Relaxed structures from a DFT study of interstitial Li at the coherent twin boundary on (111) in SiC (F-43m)

They can include metastable forms and reference structures, such as a clean host or a free molecule. Learned potentials proposed many of the starting structures, and made any amorphous part.

A guest at one site (C168LiSi168, charge +1), relaxed in r2SCAN:
337
Lattice="9.2414 -5.3355 0 0 10.671 0 0 0 35.2273" pbc="T T T"
Si 7.7 -2.67 0.003
Si 3.082 -0.004 0.003
Si 6.162 -0.004 0.004
Si 1.54 2.666 0.003
Si 4.622 2.665 0.003
Si 7.7 2.664 0.004
Si 0 5.334 0.004
Si 3.081 5.334 0.004
Si 6.159 5.332 0.004
Si 9.24 5.332 0.003
Si 1.54 7.999 0.003
Si 4.622 7.999 0.004
C 7.701 -2.67 1.882
C 3.08 -0.003 1.882
C 6.161 -0.003 1.883
C 1.54 2.665 1.882
C 4.621 2.665 1.882
C 7.701 2.665 1.883
C 0 5.334 1.883
C 3.08 5.333 1.883
C 6.161 5.333 1.883
C 1.54 8.001 1.882
C 4.621 8.001 1.883
C 0 10.669 1.882
Si 4.621 -0.892 2.515
Si 7.701 -0.892 2.515
Si 0 1.776 2.515
Si 3.081 1.776 2.515
Si 6.161 1.776 2.515
Si 1.54 4.444 2.515
Si 4.621 4.444 2.515
Si 7.701 4.444 2.515
Si 0 7.112 2.515
Si 3.081 7.112 2.515
Si 6.161 7.111 2.515
Si 1.54 9.779 2.515
C 4.621 -0.891 4.396
C 7.701 -0.891 4.396
C 0 1.776 4.396
C 3.081 1.776 4.396
C 6.161 1.776 4.396
C 1.54 4.444 4.396
C 4.621 4.444 4.396
C 7.701 4.444 4.396
C 0 7.112 4.396
C 3.081 7.112 4.396
C 6.161 7.112 4.396
C 1.54 9.78 4.396
Si 6.161 -1.78 5.027
Si 1.54 0.887 5.027
Si 4.621 0.887 5.027
Si 7.701 0.887 5.027
Si 0 3.555 5.027
Si 3.08 3.555 5.027
Si 6.161 3.555 5.027
Si 1.54 6.223 5.027
Si 4.621 6.223 5.027
Si 7.701 6.223 5.027
Si 0 8.891 5.027
Si 3.081 8.891 5.027
C 6.161 -1.78 6.909
C 1.54 0.888 6.909
C 4.621 0.888 6.909
C 7.701 0.888 6.909
C 0 3.555 6.909
C 3.081 3.555 6.909
C 6.161 3.555 6.909
C 1.54 6.223 6.909
C 4.621 6.223 6.909
C 7.701 6.223 6.909
C 0 8.891 6.909
C 3.081 8.891 6.909
Si 7.701 -2.669 7.543
Si 3.081 -0.002 7.543
Si 6.161 -0.002 7.543
Si 1.54 2.666 7.543
Si 4.621 2.666 7.543
Si 7.701 2.666 7.543
Si 0 5.334 7.543
Si 3.081 5.334 7.543
Si 6.161 5.334 7.543
Si 1.54 8.002 7.543
Si 4.621 8.002 7.543
Si 0 10.669 7.543
C 7.701 -2.67 9.433
C 3.08 -0.002 9.433
C 6.161 -0.002 9.433
C 1.54 2.666 9.433
C 4.621 2.666 9.433
C 7.701 2.666 9.433
C 0 5.334 9.433
C 3.08 5.334 9.433
C 6.161 5.334 9.433
C 1.54 8.001 9.433
C 4.621 8.001 9.433
C 0 10.669 9.433
Si 6.161 -1.78 10.059
Si 1.54 0.887 10.059
Si 4.621 0.887 10.059
Si 7.701 0.887 10.059
Si 0 3.555 10.059
Si 3.08 3.555 10.059
Si 6.161 3.555 10.059
Si 1.54 6.223 10.059
Si 4.621 6.223 10.059
Si 7.701 6.223 10.059
Si 0 8.891 10.059
Si 3.08 8.891 10.059
C 6.161 -1.78 11.944
C 1.54 0.888 11.945
C 4.62 0.888 11.944
C 7.701 0.888 11.944
C 0 3.555 11.944
C 3.08 3.555 11.944
C 6.161 3.555 11.944
C 1.54 6.223 11.944
C 4.62 6.223 11.944
C 7.701 6.223 11.944
C 0 8.891 11.944
C 3.08 8.891 11.944
Si 4.62 -0.891 12.571
Si 7.701 -0.891 12.571
Si 0 1.777 12.571
Si 3.08 1.777 12.571
Si 6.161 1.777 12.571
Si 1.54 4.445 12.571
Si 4.62 4.445 12.571
Si 7.701 4.445 12.571
Si 0 7.112 12.571
Si 3.08 7.112 12.571
Si 6.161 7.112 12.571
Si 1.54 9.78 12.571
C 4.62 -0.891 14.459
C 7.701 -0.891 14.459
C 0 1.777 14.459
C 3.08 1.777 14.459
C 6.161 1.777 14.459
C 1.54 4.444 14.459
C 4.62 4.444 14.459
C 7.701 4.444 14.459
C 0 7.112 14.459
C 3.08 7.112 14.459
C 6.161 7.112 14.459
C 1.54 9.78 14.459
Si 7.701 -2.67 15.083
Si 3.08 -0.002 15.083
Si 6.161 -0.002 15.083
Si 1.54 2.666 15.083
Si 4.62 2.666 15.083
Si 7.701 2.666 15.083
Si 0 5.334 15.083
Si 3.08 5.334 15.083
Si 6.161 5.334 15.083
Si 1.54 8.001 15.083
Si 4.62 8.001 15.083
Si 0 10.669 15.083
C 7.701 -2.67 16.973
C 3.08 -0.002 16.973
C 6.161 -0.002 16.973
C 1.54 2.666 16.973
C 4.62 2.666 16.973
C 7.701 2.666 16.973
C 0 5.334 16.973
C 3.08 5.334 16.973
C 6.161 5.334 16.973
C 1.54 8.001 16.973
C 4.62 8.002 16.973
C 0 10.669 16.973
Si 6.161 -1.78 17.595
Si 1.54 0.887 17.595
Si 4.62 0.887 17.595
Si 7.701 0.887 17.595
Si 0 3.555 17.595
Si 3.08 3.555 17.595
Si 6.161 3.555 17.595
Si 1.54 6.223 17.595
Si 4.62 6.223 17.595
Si 7.701 6.223 17.595
Si 0 8.891 17.595
Si 3.08 8.891 17.595
C 6.161 -1.781 19.487
C 1.54 0.887 19.488
C 4.62 0.887 19.487
C 7.701 0.887 19.487
C 0 3.555 19.487
C 3.08 3.555 19.487
C 6.161 3.555 19.487
C 1.54 6.222 19.487
C 4.621 6.223 19.487
C 7.701 6.223 19.487
C 0 8.891 19.487
C 3.08 8.891 19.487
Si 4.62 -0.891 20.108
Si 7.701 -0.891 20.107
Si 0 1.776 20.108
Si 3.08 1.776 20.108
Si 6.161 1.776 20.107
Si 1.54 4.444 20.108
Si 4.62 4.444 20.107
Si 7.701 4.444 20.108
Si 0 7.112 20.107
Si 3.08 7.112 20.107
Si 6.161 7.112 20.107
Si 1.54 9.78 20.108
C 4.621 -0.892 22.003
C 7.702 -0.892 22.001
C 0 1.776 22.003
C 3.08 1.776 22.003
C 6.161 1.775 22.001
C 1.54 4.444 22.003
C 4.62 4.444 22.001
C 7.701 4.444 22.003
C 0 7.112 22.001
C 3.081 7.112 22.001
C 6.161 7.111 22.001
C 1.54 9.779 22.003
Si 7.7 -2.67 22.619
Si 3.081 -0.003 22.621
Si 6.162 -0.003 22.62
Si 1.54 2.665 22.621
Si 4.622 2.666 22.619
Si 7.7 2.664 22.62
Si 0 5.334 22.62
Si 3.081 5.334 22.62
Si 6.16 5.332 22.62
Si 1.54 7.999 22.619
Si 4.622 8 22.62
Si 0 10.668 22.621
C 7.699 -2.67 24.514
C 3.081 -0.004 24.52
C 6.163 -0.004 24.514
C 1.54 2.666 24.52
C 4.622 2.666 24.514
C 7.699 2.663 24.514
C 0 5.335 24.514
C 3.081 5.335 24.514
C 6.159 5.332 24.514
C 9.24 5.332 24.52
C 1.54 7.998 24.514
C 4.622 7.999 24.514
Si 6.16 -1.781 25.142
Si 9.236 -1.777 25.133
Si 1.54 0.886 25.133
Si 4.627 0.888 25.133
Si 7.701 0.886 25.141
Si 9.24 3.547 25.133
Si 3.086 3.559 25.133
Si 6.162 3.554 25.142
Si 1.54 6.22 25.142
Si 4.621 6.222 25.141
Si 7.694 6.224 25.133
Si 3.082 8.882 25.133
C 6.161 -1.782 27.043
C 9.23 -1.769 27.033
C 1.54 0.886 27.039
C 4.638 0.889 27.033
C 7.701 0.886 27.041
C 9.236 3.537 27.033
C 3.092 3.566 27.033
C 6.16 3.553 27.043
C 1.54 6.222 27.043
C 4.621 6.221 27.041
C 7.684 6.225 27.033
C 3.086 8.872 27.033
Si 3.139 -0.037 27.617
Si 1.54 2.732 27.617
Si 9.183 5.298 27.618
Si 7.697 -2.669 27.667
Si 6.171 -0.006 27.668
Si 9.238 0.006 27.668
Si 4.625 2.666 27.667
Si 7.694 2.656 27.668
Si 3.084 5.342 27.668
Si 6.151 5.33 27.668
Si 1.54 7.995 27.667
Si 4.628 7.992 27.668
Li 1.54 0.886 28.931
C 7.683 -2.661 29.558
C 3.083 -0.006 29.558
C 6.158 0.001 29.557
C 9.239 -0.009 29.557
C 1.54 2.667 29.558
C 4.639 2.674 29.558
C 7.707 2.664 29.557
C 3.083 5.327 29.557
C 6.164 5.336 29.557
C 9.239 5.33 29.558
C 1.54 7.979 29.558
C 4.615 8 29.557
Si 9.182 -3.526 30.24
Si 4.628 -0.897 30.196
Si 7.695 -0.884 30.196
Si 3.14 1.809 30.24
Si 6.172 1.776 30.196
Si 9.237 1.765 30.196
Si 7.694 4.438 30.196
Si 1.54 4.45 30.196
Si 4.627 4.451 30.196
Si 3.085 7.1 30.196
Si 6.15 7.111 30.196
Si 1.54 9.709 30.24
C 9.235 -3.557 32.095
C 4.619 -0.892 32.077
C 7.7 -0.891 32.078
C 3.086 1.779 32.095
C 6.163 1.776 32.078
C 1.54 4.441 32.077
C 4.622 4.444 32.078
C 7.703 4.444 32.077
C 0 7.109 32.078
C 3.081 7.109 32.078
C 6.159 7.111 32.078
C 1.54 9.771 32.095
Si 6.161 -1.782 32.714
Si 9.239 -1.773 32.722
Si 1.54 0.886 32.718
Si 4.629 0.883 32.722
Si 7.701 0.886 32.716
Si 9.235 3.547 32.722
Si 3.083 3.562 32.722
Si 6.161 3.554 32.714
Si 1.54 6.222 32.714
Si 4.621 6.221 32.716
Si 7.692 6.219 32.722
Si 3.087 8.883 32.722
C 6.161 -1.781 34.594
C 1.54 0.886 34.594
C 4.622 0.885 34.597
C 7.701 0.886 34.595
C 0 3.556 34.597
C 3.081 3.556 34.597
C 6.161 3.554 34.594
C 9.24 3.553 34.597
C 1.54 6.222 34.594
C 4.621 6.222 34.595
C 7.699 6.221 34.597
C 3.082 8.888 34.597
